Relaxed structures: SnSe2 on MoTe2

In the stack, the two sheets are strained by up to about 3% to share a cell.

The stack (Mo19Se32Sn16Te38), relaxed in r2SCAN+rVV10:
105
Lattice="15.3593 0 0 7.6796 13.3015 0 0 0 24.4344" pbc="T T F"
Te 13.338 0.233 6.993
Te 7.276 0.933 6.993
Te 1.213 1.634 6.993
Te 10.51 2.334 6.993
Te 4.446 3.033 6.993
Te 13.743 3.734 6.993
Te 7.68 4.434 6.993
Te 16.976 5.134 6.993
Te 10.913 5.834 6.993
Te 4.85 6.534 6.993
Te 14.147 7.234 6.993
Te 8.084 7.935 6.993
Te 17.38 8.634 6.993
Te 11.318 9.334 6.993
Te 20.614 10.034 6.993
Te 14.551 10.735 6.993
Te 8.488 11.435 6.993
Te 17.784 12.135 6.993
Te 11.722 12.835 6.993
Mo -0.001 0 8.794
Mo 9.298 0.701 8.795
Mo 3.233 1.4 8.795
Mo 12.531 2.1 8.795
Mo 6.467 2.798 8.794
Mo 15.763 3.502 8.795
Mo 9.701 4.201 8.794
Mo 3.639 4.9 8.796
Mo 12.934 5.599 8.795
Mo 6.87 6.302 8.795
Mo 16.169 7.001 8.794
Mo 10.104 7.702 8.796
Mo 19.402 8.401 8.795
Mo 13.338 9.1 8.795
Mo 7.276 9.801 8.795
Mo 16.57 10.503 8.795
Mo 10.511 11.202 8.795
Mo 19.805 11.9 8.795
Mo 13.742 12.602 8.795
Te 13.336 0.229 10.598
Te 7.28 0.933 10.599
Te 1.209 1.636 10.598
Te 10.511 2.336 10.599
Te 4.446 3.031 10.602
Te 13.743 3.733 10.603
Te 7.678 4.433 10.59
Te 16.98 5.135 10.601
Te 10.911 5.837 10.602
Te 4.849 6.533 10.603
Te 14.149 7.23 10.594
Te 8.084 7.934 10.603
Te 17.379 8.639 10.593
Te 11.318 9.333 10.604
Te 20.615 10.034 10.602
Te 14.548 10.733 10.599
Te 8.492 11.436 10.591
Te 17.784 12.136 10.604
Te 11.721 12.837 10.602
Se 2.235 1.276 14.278
Se 6.067 1.28 14.278
Se 9.906 1.275 14.277
Se 13.751 1.283 14.278
Se 4.149 4.606 14.275
Se 7.993 4.605 14.285
Se 11.831 4.602 14.276
Se 15.667 4.602 14.276
Se 6.07 7.929 14.275
Se 9.911 7.928 14.274
Se 13.748 7.935 14.281
Se 17.59 7.924 14.282
Se 7.986 11.253 14.284
Se 11.829 11.253 14.276
Se 15.673 11.255 14.277
Se 19.51 11.256 14.275
Sn 0.309 0.17 15.859
Sn 4.148 0.171 15.856
Sn 7.99 0.17 15.857
Sn 11.828 0.169 15.857
Sn 2.229 3.496 15.858
Sn 6.068 3.494 15.858
Sn 9.909 3.496 15.858
Sn 13.749 3.495 15.855
Sn 4.148 6.82 15.856
Sn 7.989 6.821 15.857
Sn 11.827 6.821 15.857
Sn 15.669 6.82 15.858
Sn 6.069 10.146 15.856
Sn 9.91 10.145 15.858
Sn 13.747 10.145 15.857
Sn 17.588 10.148 15.858
Se 4.15 2.388 17.431
Se 7.989 2.387 17.43
Se 11.829 2.387 17.429
Se 15.671 2.386 17.43
Se 6.07 5.712 17.429
Se 9.911 5.713 17.431
Se 13.75 5.713 17.429
Se 17.589 5.711 17.431
Se 7.99 9.037 17.43
Se 11.829 9.038 17.431
Se 15.67 9.038 17.43
Se 19.509 9.038 17.429
Se 9.909 12.363 17.43
Se 13.75 12.363 17.428
Se 17.59 12.363 17.432
Se 21.429 12.364 17.43
